Relaxed surfaces of WAl (P4/nmm)

Miller indices refer to the conventional cell with roughly a = 3.2 Å, c = 6.2 Å. A slab's termination, or an adsorbate's site, needn't be the most stable one. Unless it was free, the lattice is the bulk crystal's, which may come from another functional.

A (001) slab with H2O added as an adsorbate (Al16H2OW16), relaxed in r2SCAN with the first 16 atoms held:
35
Lattice="6.4909 0 0 0 6.4909 0 0 0 24.9464" pbc="T T F"
Al 2.434 2.434 6.226
Al 5.68 2.434 6.226
Al 2.434 5.68 6.226
Al 5.68 5.68 6.226
W 0.811 0.811 7.596
W 4.057 0.811 7.596
W 0.811 4.057 7.596
W 4.057 4.057 7.596
W 2.434 2.434 9.024
W 5.68 2.434 9.024
W 2.434 5.68 9.024
W 5.68 5.68 9.024
Al 0.811 0.811 10.494
Al 4.057 0.811 10.494
Al 0.811 4.057 10.494
Al 4.057 4.057 10.494
Al 2.436 2.437 11.954
Al 5.678 2.437 11.952
Al 2.436 5.678 11.954
Al 5.679 5.678 11.952
W 0.816 0.813 13.422
W 4.055 0.812 13.423
W 0.814 4.057 13.425
W 4.055 4.058 13.421
W 5.685 2.435 14.841
W 5.684 5.68 14.839
W 2.431 2.427 14.858
W 2.432 5.69 14.858
Al 4.083 0.812 16.206
Al 0.804 4.06 16.213
Al 4.064 4.058 16.212
Al 0.77 0.81 16.279
O 1.063 0.817 18.295
H 1.684 0.077 18.406
H 1.597 1.619 18.424

A (001) slab with NH3 added as an adsorbate (Al16H3NW16), relaxed in r2SCAN with the first 16 atoms held:
36
Lattice="6.4909 0 0 0 6.4909 0 0 0 24.9464" pbc="T T F"
Al 2.434 2.434 6.226
Al 5.68 2.434 6.226
Al 2.434 5.68 6.226
Al 5.68 5.68 6.226
W 0.811 0.811 7.596
W 4.057 0.811 7.596
W 0.811 4.057 7.596
W 4.057 4.057 7.596
W 2.434 2.434 9.024
W 5.68 2.434 9.024
W 2.434 5.68 9.024
W 5.68 5.68 9.024
Al 0.811 0.811 10.494
Al 4.057 0.811 10.494
Al 0.811 4.057 10.494
Al 4.057 4.057 10.494
Al 2.436 2.432 11.948
Al 5.677 2.431 11.949
Al 2.437 5.682 11.949
Al 5.677 5.682 11.949
W 0.812 0.811 13.419
W 4.057 0.811 13.415
W 0.811 4.057 13.418
W 4.057 4.056 13.419
W 2.43 2.439 14.841
W 5.684 2.44 14.842
W 2.428 5.675 14.842
W 5.685 5.674 14.843
Al 0.809 0.811 16.204
Al 4.058 0.808 16.204
Al 4.056 4.06 16.204
Al 0.811 4.057 16.292
N 0.843 3.995 18.348
H 1.522 3.297 18.638
H 6.42 3.73 18.703
H 1.106 4.895 18.736
